Trigonal CaMg2P2O8 from first principles

CaMg2P2O8 was derived from SrMg2P2O8 (P-3; itself a constructed crystal) by replacing Sr by Ca.

Structure relaxed by r2SCAN in the program VASP. Also run on that structure: the hybrid HSE06 (Quantum ESPRESSO).

Computing times, on virtual CPUs of a shared AMD EPYC server
Method | k-points | One run
r2SCAN (VASP) | 5×5×3 | not given
mBJ (VASP) | 5×5×3 | not given
DD-r2SCANH (VASP) | 3×3×2 | not given
HSE06 (Quantum ESPRESSO) | 3×3×2 | 3.2 min on 16 CPUs
HSE06+BSE (VASP) | 5×5×3 | not given
One run is the wall time to compute the 13-atom cell from scratch, at fixed geometry with those k-points, plus any analysis of its bands, orbitals and charges, which differs between methods. One run of DD-r2SCANH (VASP) leaves out the run for its permittivity. The time of a method with +BSE in its name includes its semilocal bands and screening, but not the run whose gap it borrows.

The formation energy's elemental references include orthorhombic P. For the thermal conductivity, force constants were fitted to randomly displaced supercells, with k-meshes of their own, for the phonons' Boltzmann equation with three-phonon, four-phonon and isotope scattering. The crystal is perfect, ordered and at its 0 K volume, and conduction and scattering by electrons are left out. With r2SCAN or PBEsol, half of about 90 measured crystals came within a fifth and nine in ten within a factor of 2, not counting the softest and most anharmonic, for which no value is given. Heat that tunnels between modes is added, by Wigner's formula. Where no program gave Born charges under r2SCAN, PBEsol's were used, which in eleven tests changed a value by up to 4%. Where vibrations are sensitive to thermal motion, as here, PBEsol has typically come out a sixth too low. A random alloy can conduct several times less than an ordered one, and tens of times less if its masses differ widely. A learned potential lacks long-range dipole forces, and is typically 10 to 25% from DFT.

Band gap (eV): r2SCAN gives 5.68, HSE06 gives 6.81
Formation energy (eV/atom): r2SCAN gives −2.981
Volume per atom (Å³): r2SCAN gives 13.37
Mean lattice thermal conductivity at 300 K (W/(m K)): r2SCAN gives 3.24

In r2SCAN the gap is direct; the valence edge is mainly O p; the conduction edge is mainly O s. The hybrid DD-r2SCANH in the program VASP disagrees on the band gap, giving 9.27 eV. PBEsol in the program VASP disagrees on the mean lattice thermal conductivity at 300 K, giving 2.41 W/(m K). TASK in the program GPAW has no result, as it didn't converge within the allowed steps. Excitons were added by the Bethe-Salpeter equation (HSE06+BSE, in VASP), on PBEsol bands moved rigidly to the gap of HSE06. In tests, such excitons' binding energies lay up to 35% above those of published calculations. The ions are held still. In a polar crystal their screening weakens the real binding, at times severalfold if it is well under 1 eV. The equation's k-mesh and limited bands can put its refractive index 5% off, or 10% near the absorption edge. HSE06's gap is often 1 to 3 eV too narrow in a wide-gap crystal, and about 1 eV in a thin film, which puts the excitons too low by as much, and an index up to 15% too high. In HSE06+BSE, the lowest direct exciton's binding energy is 1.14 eV, the lowest bright exciton's energy is 5.67 eV and the mean refractive index at 589 nm is 1.64. The binding energy counts from the smallest direct gap, and that exciton is bright.

At 0 K, r2SCAN finds no imaginary vibration at the zone centre.

The crystal is trigonal (P-3). Its primitive cell in POSCAR format:
CaMg2P2O8
1.0
5.1501 0 0
-2.575 4.4601 0
0 0 7.5644
O Mg P Ca
8 2 2 1
Direct
0.3333 0.6667 0.5444
0.6667 0.3333 0.4556
0.041 0.3956 0.8132
0.959 0.6044 0.1868
0.6044 0.6454 0.8132
0.3956 0.3546 0.1868
0.3546 0.959 0.8132
0.6454 0.041 0.1868
0.3333 0.6667 0.2956
0.6667 0.3333 0.7044
0.3333 0.6667 0.7434
0.6667 0.3333 0.2566
0 0 0